Relaxed structures: Pnnm OsAs2(010) on Pn-3m Cu2O(111)

2 cells of OsAs2(010) on 1 of Cu2O(111), with [101] along [10-1]; the film is strained by −1.0% and −4.0% in the plane and +1.3% along its normal. The learned potential PET-MAD placed the film on the substrate, for up to three pairs of terminations. DFT then relaxed up to 6 Å on each side of the interface, with the rest of the substrate held and the rest of the film rigid, and the same atoms of each slab alone.

The interface (32 As, 36 Cu, 18 O and 16 Os atoms), relaxed in r2SCAN+rVV10:
102
Lattice="5.996 0 0 -2.998 5.1927 0 0 0 60.48" pbc="T T F"
O 3 1.224 7.396
Cu 1.522 0.423 8.051
Cu 4.491 0.457 8.066
Cu 2.971 2.905 8.061
Cu 0.072 2.359 8.287
O 2.999 4.689 8.551
O -0.015 3.45 9.838
Cu 3.003 4.962 10.388
Cu -0.007 5.174 10.416
Cu -1.495 2.601 10.503
Cu 1.473 2.615 10.518
O 2.986 1.71 11.025
O 0 0 12.222
Cu 0 1.731 12.834
Cu 2.998 1.731 12.834
Cu -1.499 4.327 12.834
Cu 1.499 4.327 12.834
O 0 3.462 13.446
O 2.998 1.731 14.67
Cu 1.499 0.865 15.282
Cu 4.497 0.865 15.282
Cu 0 3.462 15.282
Cu 2.998 3.462 15.282
O 0 0 15.894
O 0 3.462 17.118
Cu 0 0 17.73
Cu 2.998 0 17.73
Cu -1.499 2.596 17.73
Cu 1.499 2.596 17.73
O 2.998 1.731 18.342
O 0 0 19.566
Cu 0 1.731 20.178
Cu 2.998 1.731 20.178
Cu -1.499 4.327 20.178
Cu 1.499 4.327 20.178
O 0 3.462 20.79
O 2.998 1.731 22.013
Cu 1.499 0.865 22.625
Cu 4.497 0.865 22.625
Cu 0 3.462 22.625
Cu 2.998 3.462 22.625
O 0.001 0 23.183
O 0.011 3.475 24.465
Cu 0.026 0.033 24.998
Cu 3.019 0.015 25.098
Cu -1.496 2.608 25.082
Cu 1.519 2.621 25.102
O 3.014 1.744 25.719
O 0.002 0.054 26.799
Cu 0.107 1.786 27.447
Cu 1.431 4.289 27.396
Cu -1.443 4.488 27.456
Cu 2.76 1.711 27.653
O -0.084 3.473 28.181
As 4.334 0.911 29.355
As 2.909 3.375 29.386
Os 0.629 0.414 30.224
Os -0.803 3.047 30.304
As 2.902 0.02 31.087
As 1.418 2.574 31.1
As 5.925 0.009 32.465
As 4.447 2.619 32.498
Os 3.689 0.451 33.353
Os 2.189 3.045 33.356
As 1.442 0.882 34.195
As -0.056 3.481 34.21
As 4.439 0.892 35.629
As 2.94 3.488 35.629
Os 0.694 0.444 36.489
Os -0.805 3.04 36.489
As 2.948 0.004 37.339
As 1.449 2.6 37.339
As 5.943 0.004 38.775
As 4.444 2.6 38.775
Os 3.693 0.441 39.625
Os 2.194 3.037 39.625
As 1.441 0.887 40.484
As -0.058 3.483 40.484
As 4.439 0.892 41.909
As 2.94 3.488 41.909
Os 0.694 0.444 42.769
Os -0.805 3.04 42.769
As 2.948 0.004 43.619
As 1.449 2.6 43.619
As 5.943 0.004 45.054
As 4.444 2.6 45.054
Os 3.693 0.441 45.905
Os 2.194 3.037 45.905
As 1.441 0.887 46.764
As -0.058 3.483 46.764
As 4.463 0.894 48.169
As 2.964 3.491 48.169
Os 0.687 0.445 49.036
Os -0.812 3.041 49.036
As 2.946 0.019 49.863
As 1.447 2.615 49.863
As 5.92 0.004 51.351
As 4.421 2.601 51.351
Os 3.613 0.402 52.042
Os 2.114 2.999 52.042
As 1.437 0.876 53.143
As -0.062 3.472 53.143

The strained slab of Pnnm OsAs2(010) alone (32 As and 16 Os atoms), relaxed in r2SCAN+rVV10:
48
Lattice="5.996 0 0 -2.998 5.1927 0 0 0 38.4" pbc="T T F"
As 4.442 0.888 7.246
As 2.943 3.484 7.246
Os 0.648 0.428 8.33
Os -0.851 3.025 8.33
As 2.951 0.028 9.041
As 1.452 2.624 9.041
As 5.954 0.03 10.507
As 4.455 2.627 10.507
Os 3.706 0.464 11.357
Os 2.207 3.06 11.357
As 1.468 0.903 12.211
As -0.03 3.499 12.211
As 4.455 0.903 13.634
As 2.956 3.499 13.634
Os 0.71 0.455 14.494
Os -0.789 3.052 14.494
As 2.964 0.015 15.343
As 1.465 2.612 15.343
As 5.959 0.015 16.779
As 4.46 2.611 16.779
Os 3.709 0.452 17.63
Os 2.21 3.048 17.63
As 1.457 0.898 18.488
As -0.042 3.494 18.488
As 4.455 0.903 19.913
As 2.956 3.499 19.913
Os 0.71 0.455 20.774
Os -0.789 3.052 20.774
As 2.964 0.015 21.623
As 1.465 2.612 21.623
As 5.959 0.015 23.059
As 4.46 2.611 23.059
Os 3.709 0.452 23.909
Os 2.21 3.048 23.909
As 1.457 0.898 24.768
As -0.042 3.494 24.768
As 4.479 0.905 26.173
As 2.98 3.502 26.173
Os 0.703 0.456 27.041
Os -0.796 3.052 27.041
As 2.962 0.03 27.867
As 1.463 2.626 27.867
As 5.936 0.015 29.355
As 4.437 2.612 29.355
Os 3.629 0.413 30.046
Os 2.13 3.01 30.046
As 1.453 0.887 31.147
As -0.046 3.484 31.147
